Relaxed structures: F-43m AlSb(111)B on P-3m1 BaMg2As2(0001)

4 cells of AlSb(111)B on 4 of BaMg2As2(0001), with [1-10] along [11-20]; the film is strained by +2.5% and +2.5% in the plane and −1.2% along its normal. The learned potential PET-MAD placed the film on the substrate, for up to three pairs of terminations. DFT then relaxed up to 6 Å on each side of the interface, with the rest of the substrate held and the rest of the film rigid, and the same atoms of each slab alone.

The interface (28 Al, 24 As, 12 Ba, 24 Mg and 28 Sb atoms), relaxed in r2SCAN+rVV10:
116
Lattice="8.9361 0 0 -4.468 7.7389 0 0 0 60.48" pbc="T T F"
Mg 2.23 1.292 7.588
Mg 6.698 1.292 7.588
Mg -0.004 5.161 7.588
Mg 4.464 5.161 7.588
As -0.003 2.58 8.165
As 4.465 2.58 8.165
As -2.237 6.449 8.165
As 2.231 6.449 8.165
Ba 0.002 0.005 10.362
Ba 4.47 0.005 10.362
Ba -2.232 3.874 10.362
Ba 2.236 3.874 10.362
As 2.234 1.29 12.468
As 6.702 1.29 12.468
As 0 5.159 12.468
As 4.468 5.159 12.468
Mg 0 2.58 13.266
Mg 4.468 2.58 13.266
Mg -2.234 6.449 13.266
Mg 2.234 6.449 13.266
Mg 2.234 1.29 15.163
Mg 6.702 1.29 15.163
Mg 0 5.159 15.163
Mg 4.468 5.159 15.163
As 0 2.58 15.962
As 4.468 2.58 15.962
As -2.234 6.449 15.962
As 2.234 6.449 15.962
Ba 0 0 18.079
Ba 4.468 0 18.079
Ba -2.234 3.869 18.079
Ba 2.234 3.869 18.079
As 2.234 1.29 20.196
As 6.702 1.29 20.196
As 0 5.159 20.196
As 4.468 5.159 20.196
Mg 0 2.58 20.995
Mg 4.468 2.58 20.995
Mg -2.234 6.449 20.995
Mg 2.234 6.449 20.995
Mg 2.234 1.29 22.892
Mg 6.702 1.29 22.892
Mg 0 5.159 22.892
Mg 4.468 5.159 22.892
As 0 2.58 23.691
As 4.468 2.58 23.691
As -2.234 6.449 23.691
As 2.234 6.449 23.691
Ba 0.001 0.001 25.775
Ba 4.468 0.034 25.816
Ba 2.265 3.853 25.82
Ba 6.674 3.854 25.815
As 2.247 1.3 27.905
As 6.687 1.301 27.89
As 4.468 5.146 27.905
As 0 5.162 27.979
Mg -0.004 2.385 28.716
Mg -2.4 6.547 28.713
Mg 2.404 6.554 28.715
Mg 4.471 2.58 28.767
Al 0.01 5.158 30.316
Sb 4.461 2.59 31.636
Sb -0.002 2.707 31.727
Sb -2.119 6.389 31.719
Sb 2.128 6.397 31.726
Al 0.004 0.004 32.402
Al 4.466 0.109 32.674
Al 2.311 3.833 32.676
Al 6.612 3.827 32.674
Sb 8.926 0.015 35.147
Sb 4.457 0.018 35.323
Sb 2.227 3.882 35.325
Sb 6.688 3.883 35.324
Al 2.222 1.306 36.115
Al 6.69 1.306 36.115
Al -0.012 5.175 36.115
Al 4.456 5.175 36.115
Sb 2.221 1.306 38.788
Sb 6.689 1.306 38.788
Sb -0.013 5.175 38.788
Sb 4.455 5.175 38.788
Al -0.012 2.595 39.63
Al 4.456 2.595 39.63
Al -2.246 6.465 39.63
Al 2.222 6.465 39.63
Sb -0.013 2.596 42.303
Sb 4.455 2.596 42.303
Sb -2.247 6.465 42.303
Sb 2.221 6.465 42.303
Al 4.456 0.016 43.145
Al 8.924 0.016 43.145
Al 2.222 3.885 43.145
Al 6.69 3.885 43.145
Sb 4.455 0.016 45.818
Sb 8.923 0.016 45.818
Sb 2.221 3.885 45.818
Sb 6.689 3.885 45.818
Al 2.222 1.306 46.66
Al 6.69 1.306 46.66
Al -0.012 5.175 46.66
Al 4.456 5.175 46.66
Sb 2.236 1.308 49.322
Sb 6.678 1.308 49.322
Sb -0.01 5.198 49.322
Sb 4.457 5.184 49.33
Al -0.011 2.604 50.089
Al 4.456 2.609 50.233
Al -2.248 6.472 50.225
Al 2.225 6.473 50.229
Sb -0.017 2.595 52.8
Sb 4.448 2.343 52.924
Al 2.378 3.978 52.887
Al 6.519 3.977 52.881
Sb -2.034 6.585 52.916
Sb 2.001 6.591 52.921
Al 4.453 7.564 52.881

The strained slab of F-43m AlSb(111)B alone (28 Al and 28 Sb atoms), relaxed in r2SCAN+rVV10:
56
Lattice="8.9361 0 0 -4.468 7.7389 0 0 0 35.84" pbc="T T F"
Al 0.021 5.159 6.705
Sb 4.473 2.587 7.533
Sb 0.007 2.716 7.872
Sb -2.095 6.38 7.876
Sb 2.129 6.391 7.872
Al 0.016 0.002 8.368
Al 4.479 0.184 8.754
Al 2.39 3.79 8.758
Al 6.558 3.784 8.754
Sb 0.007 0.007 11.157
Sb 4.471 0.015 11.399
Sb -2.236 3.876 11.398
Sb 2.242 3.876 11.403
Al 2.235 1.3 12.174
Al 6.703 1.3 12.174
Al 0.001 5.169 12.174
Al 4.469 5.169 12.174
Sb 2.234 1.3 14.847
Sb 6.702 1.3 14.847
Sb 0 5.17 14.847
Sb 4.468 5.17 14.847
Al 0.001 2.59 15.689
Al 4.469 2.59 15.689
Al -2.233 6.459 15.689
Al 2.235 6.459 15.689
Sb 0 2.59 18.361
Sb 4.468 2.59 18.361
Sb -2.234 6.459 18.361
Sb 2.234 6.459 18.361
Al 0.001 0.01 19.204
Al 4.469 0.01 19.204
Al -2.233 3.88 19.204
Al 2.235 3.88 19.204
Sb 0 0.01 21.877
Sb 4.468 0.01 21.877
Sb -2.234 3.88 21.877
Sb 2.234 3.88 21.877
Al 2.235 1.3 22.719
Al 6.703 1.3 22.719
Al 0.001 5.169 22.719
Al 4.469 5.169 22.719
Sb 2.25 1.302 25.381
Sb 6.691 1.302 25.381
Sb 0.003 5.192 25.38
Sb 4.47 5.179 25.389
Al 0.002 2.599 26.147
Al 4.47 2.604 26.291
Al -2.235 6.466 26.284
Al 2.239 6.468 26.288
Sb -0.004 2.589 28.858
Al 2.392 3.973 28.945
Al 6.532 3.971 28.939
Al 4.467 7.559 28.94
Sb 4.461 2.337 28.983
Sb -2.021 6.579 28.974
Sb 2.015 6.586 28.98

The interface (28 Al, 24 As, 12 Ba, 24 Mg and 28 Sb atoms), relaxed in r2SCAN+rVV10:
116
Lattice="8.9361 0 0 -4.468 7.7389 0 0 0 64" pbc="T T F"
Mg 2.23 1.292 7.774
Mg 6.698 1.292 7.774
Mg -0.004 5.161 7.774
Mg 4.464 5.161 7.774
As -0.003 2.58 8.351
As 4.465 2.58 8.351
As -2.237 6.449 8.351
As 2.231 6.449 8.351
Ba 0.002 0.005 10.548
Ba 4.47 0.005 10.548
Ba -2.232 3.874 10.548
Ba 2.236 3.874 10.548
As 2.234 1.29 12.654
As 6.702 1.29 12.654
As 0 5.159 12.654
As 4.468 5.159 12.654
Mg 0 2.58 13.453
Mg 4.468 2.58 13.453
Mg -2.234 6.449 13.453
Mg 2.234 6.449 13.453
Mg 2.234 1.29 15.35
Mg 6.702 1.29 15.35
Mg 0 5.159 15.35
Mg 4.468 5.159 15.35
As 0 2.58 16.148
As 4.468 2.58 16.148
As -2.234 6.449 16.148
As 2.234 6.449 16.148
Ba 0 0 18.266
Ba 4.468 0 18.266
Ba -2.234 3.869 18.266
Ba 2.234 3.869 18.266
As 2.234 1.29 20.383
As 6.702 1.29 20.383
As 0 5.159 20.383
As 4.468 5.159 20.383
Mg 0 2.58 21.182
Mg 4.468 2.58 21.182
Mg -2.234 6.449 21.182
Mg 2.234 6.449 21.182
Mg 2.234 1.29 23.079
Mg 6.702 1.29 23.079
Mg 0 5.159 23.079
Mg 4.468 5.159 23.079
As 0 2.58 23.877
As 4.468 2.58 23.877
As -2.234 6.449 23.877
As 2.234 6.449 23.877
Ba 4.475 0.006 26.03
Ba 8.928 0.005 26.032
Ba 6.701 3.861 26.03
Ba 2.231 3.871 26.069
As 2.232 1.294 28.148
As 6.699 1.292 28.094
As -0.008 5.164 28.138
As 4.466 5.16 28.147
Mg -2.23 6.449 28.785
Mg -0.024 2.561 28.922
Mg 4.502 2.562 28.917
Mg 2.239 6.479 28.922
Sb 0.097 2.628 31.82
Sb 4.381 2.632 31.817
Sb 2.242 6.341 31.82
Al 2.239 3.867 32.892
Al 5.225 0.432 33.024
Al 8.187 0.433 33.029
Al 6.707 2.995 33.029
Sb -2.227 3.876 35.547
Sb -4.454 7.732 35.547
Sb 0 7.732 35.545
Sb 2.239 3.867 35.552
Al 2.239 1.3 36.369
Al 6.708 1.288 36.388
Al 0.014 5.153 36.369
Al 4.463 5.151 36.37
Sb 2.224 1.297 39.056
Sb 6.692 1.297 39.056
Sb -0.01 5.166 39.056
Sb 4.458 5.166 39.056
Al -0.009 2.587 39.898
Al 4.458 2.587 39.898
Al -2.243 6.456 39.898
Al 2.224 6.456 39.898
Sb -0.01 2.587 42.571
Sb 4.457 2.587 42.571
Sb -2.244 6.456 42.571
Sb 2.224 6.456 42.571
Al 4.459 0.007 43.413
Al 8.927 0.007 43.413
Al 2.224 3.876 43.413
Al 6.693 3.876 43.413
Sb 4.458 0.007 46.086
Sb 8.926 0.007 46.086
Sb 2.223 3.877 46.086
Sb 6.692 3.877 46.086
Al 2.224 1.297 46.928
Al 6.692 1.297 46.928
Al -0.009 5.166 46.928
Al 4.458 5.166 46.928
Sb 2.224 1.297 49.601
Sb 6.692 1.297 49.601
Sb -0.01 5.166 49.601
Sb 4.458 5.166 49.601
Al -0.005 2.59 50.186
Al 4.459 2.595 50.429
Al 2.23 6.452 50.427
Al -2.272 6.441 50.626
Sb 0.091 2.653 52.774
Sb 2.264 6.576 53.149
Sb 4.573 2.566 53.152
Al 2.304 3.927 53.255
Sb -2.45 6.333 53.481
Al -0.166 7.659 53.456
Al -0.175 0.43 54.229
Al -1.966 3.499 54.244
Sb 7.625 1.815 56.222

The strained slab of F-43m AlSb(111)B alone (28 Al and 28 Sb atoms), relaxed in r2SCAN+rVV10:
56
Lattice="8.9361 0 0 -4.468 7.7389 0 0 0 38.4" pbc="T T F"
Sb 0.076 2.612 6.997
Sb 4.406 2.619 6.994
Sb 2.247 6.37 6.997
Al 2.239 3.869 8.141
Al 5.107 0.361 8.173
Al 8.31 0.363 8.175
Al 6.711 3.142 8.173
Sb -2.228 3.903 10.736
Sb -4.429 7.719 10.736
Sb -0.022 7.721 10.736
Sb 2.24 3.868 10.79
Al 2.24 1.306 11.583
Al 6.709 1.289 11.563
Al 4.459 5.149 11.583
Al 0.02 5.151 11.583
Sb 2.237 1.286 14.258
Sb 6.705 1.286 14.258
Sb 0.003 5.156 14.258
Sb 4.471 5.156 14.258
Al 0.004 2.576 15.1
Al 4.472 2.576 15.1
Al -2.23 6.445 15.1
Al 2.238 6.445 15.1
Sb 0.003 2.576 17.773
Sb 4.471 2.576 17.773
Sb -2.231 6.446 17.773
Sb 2.237 6.446 17.773
Al -2.23 3.866 18.615
Al 2.238 3.866 18.615
Al -4.464 7.735 18.615
Al 0.004 7.735 18.615
Sb -2.231 3.866 21.288
Sb 2.237 3.866 21.288
Sb -4.465 7.735 21.288
Sb 0.003 7.735 21.288
Al 2.238 1.286 22.13
Al 6.706 1.286 22.13
Al 0.004 5.156 22.13
Al 4.472 5.156 22.13
Sb 2.237 1.286 24.803
Sb 6.705 1.286 24.803
Sb 0.003 5.156 24.803
Sb 4.471 5.156 24.803
Al 0.009 2.579 25.388
Al 4.473 2.585 25.631
Al 2.244 6.441 25.63
Al -2.258 6.43 25.828
Sb 0.105 2.642 27.976
Sb 4.587 2.555 28.354
Sb 2.278 6.566 28.351
Al 2.317 3.917 28.457
Sb -2.436 6.322 28.683
Al -0.152 7.648 28.658
Al -0.161 0.419 29.431
Al -1.952 3.489 29.446
Sb 7.639 1.804 31.424
